Relaxed structures from a DFT study of Mn on Ga's site in InGaZnO4 (P2/m)

They can include metastable forms and reference structures, such as a clean host or a free molecule. Learned potentials proposed many of the starting structures, and made any amorphous part.

A periodic cell (Ga23In24MnO96Zn24, net moment 4 μB), relaxed in HSE06:
168
Lattice="-6.6269 -7.6318 8.5523 -6.6422 7.5823 -8.6074 -3.3892 -9.5682 -8.6349" pbc="T T T"
O -9.957 -2.04 -14.964
Ga -8.338 -2.949 -14.741
O -10.006 -0.069 -12.907
O -13.357 -5.811 -12.808
O -6.697 -5.785 -12.783
O -8.349 -2.934 -12.798
O -10.004 -5.776 -12.691
O -11.658 -2.929 -12.696
O -8.31 2.825 -12.673
In -11.678 -4.842 -11.692
In -8.359 -4.831 -11.677
In -10.009 -1.979 -11.719
In -6.69 -1.961 -11.673
In -8.332 0.899 -11.709
O -11.702 -6.756 -10.695
O -6.721 -3.874 -10.671
O -8.385 -1.01 -10.71
O -8.365 -6.731 -10.563
O -10.012 -3.872 -10.572
Zn -11.67 -6.74 -8.708
Zn -6.699 -3.846 -8.685
Zn -8.346 -0.997 -8.715
Ga -13.346 -9.627 -8.646
Ga -6.73 -9.598 -8.617
Ga -14.978 -6.743 -8.597
Ga -8.377 -6.735 -8.619
Zn -5.065 -6.698 -8.648
Ga -10.021 -3.875 -8.629
Ga -5.035 -0.994 -8.601
Ga -6.684 1.849 -8.604
Zn -6.644 7.545 -8.619
O -13.377 -7.748 -8.455
O -6.772 -7.717 -8.425
O -8.412 -4.851 -8.425
O -10.055 -1.991 -8.432
O -6.718 3.729 -8.393
O -9.97 -7.668 -8.325
O -11.618 -4.8 -8.324
O -4.985 -4.754 -8.314
O -6.642 -1.904 -8.312
O -8.285 0.932 -8.306
O -13.375 -9.638 -6.489
O -6.744 -9.605 -6.462
O -14.954 -6.726 -6.516
O -8.401 -6.739 -6.468
O -10.039 -3.882 -6.467
O -11.683 -1.028 -6.461
O -9.951 -9.555 -6.358
O -11.591 -6.691 -6.37
O -5.041 -6.621 -6.359
O -3.411 -3.856 -6.437
O -13.239 -3.82 -6.367
O -6.629 -3.794 -6.351
O -5.056 -1.009 -6.439
O -6.703 1.834 -6.436
O -8.36 4.67 -6.433
O -8.269 -0.956 -6.334
O -9.916 1.884 -6.33
O -4.911 4.741 -6.305
Ga -8.342 -10.531 -6.159
Ga -9.99 -7.672 -6.164
Mn -3.37 -7.657 -6.2
Ga -11.635 -4.809 -6.167
Zn -11.666 -10.553 -6.096
Zn -5.044 -10.543 -6.074
Zn -13.301 -7.696 -6.104
Zn -6.7 -7.662 -6.077
Zn -8.335 -4.803 -6.076
Ga -5.021 -4.765 -6.139
Zn -9.982 -1.948 -6.068
Ga -6.659 -1.919 -6.136
Ga -8.304 0.921 -6.128
Zn -3.345 -1.921 -6.043
Zn -4.993 0.926 -6.039
Zn -6.642 3.77 -6.043
O -8.349 -10.537 -4.217
O -9.997 -7.674 -4.221
O -11.646 -4.818 -4.224
O -5.016 -4.781 -4.196
O -13.29 -1.952 -4.206
O -6.659 -1.936 -4.193
O -8.31 0.918 -4.185
O -9.993 -13.388 -4.092
O -11.643 -10.535 -4.11
O -13.283 -7.678 -4.12
O -6.663 -7.653 -4.092
O -8.303 -4.792 -4.09
O -9.957 -1.937 -4.081
O -3.313 -1.908 -4.057
O -11.603 0.916 -4.062
O -4.961 0.943 -4.053
In -11.668 -12.448 -3.095
In -8.355 -12.438 -3.078
In -10 -9.578 -3.111
In -6.685 -9.569 -3.093
In -11.646 -6.723 -3.105
In -8.331 -6.711 -3.093
In -5.019 -6.697 -3.115
In -13.294 -3.868 -3.104
In -9.978 -3.857 -3.094
In -6.664 -3.842 -3.073
In -3.345 -3.831 -3.069
In -11.626 -1.002 -3.066
In -8.308 -0.991 -3.079
In -4.991 -0.978 -3.063
In -6.641 1.874 -3.06
In -1.673 -0.965 -3.029
In -9.961 1.861 -3.048
In -3.319 1.886 -3.028
O -11.688 -14.37 -2.084
O -6.707 -11.483 -2.091
O -8.357 -8.63 -2.099
O -10.004 -5.775 -2.098
O -3.37 -5.774 -2.105
O -11.652 -2.929 -2.092
O -5.017 -2.897 -2.068
O -6.665 -0.045 -2.066
O -10.002 -11.474 -1.986
O -11.652 -8.627 -1.992
O -4.998 -8.593 -1.991
O -13.302 -5.777 -1.996
O -6.661 -5.753 -1.97
O -8.312 -2.897 -1.961
O -9.951 -0.048 -1.954
O -8.373 -14.348 -1.936
O -1.679 -2.878 -1.933
O -3.328 -0.021 -1.926
Zn -6.677 -11.453 -0.104
Zn -8.326 -8.609 -0.113
Zn -9.973 -5.765 -0.111
Zn -3.345 -5.743 -0.109
Zn -11.618 -2.925 -0.106
Zn -4.991 -2.889 -0.081
Zn -6.637 -0.034 -0.081
Ga -10.012 -11.471 -0.044
Ga -5.018 -8.6 -0.04
Ga -6.669 -5.758 -0.026
Ga -8.316 -2.91 -0.017
Ga -1.694 -2.892 0.012
O -8.399 -12.435 0.151
O -10.047 -9.59 0.159
O -11.696 -6.745 0.153
O -5.058 -6.725 0.172
O -6.706 -3.881 0.182
O -8.347 -1.031 0.193
O -1.736 -1.012 0.212
O -6.613 -9.516 0.266
O -8.266 -6.675 0.282
O -9.91 -3.834 0.285
O -3.291 -3.817 0.297
O -11.548 -0.99 0.271
O -4.937 -0.955 0.317
O -9.962 -15.269 0.385
O -8.247 -8.568 2.245
O -6.686 -5.77 2.152
O -8.333 -2.924 2.153
O -9.895 -5.727 2.25
O -4.916 -2.847 2.273
Zn -8.319 -12.392 2.502
Ga -6.634 -9.528 2.456
Ga -8.283 -6.69 2.456
Ga -9.926 -3.849 2.457
Ga -3.314 -3.825 2.488
Zn -4.984 -6.684 2.554
Zn -6.63 -3.837 2.554
O -8.293 -6.694 4.404
In -6.633 -5.734 5.539
O -6.659 -7.643 6.553
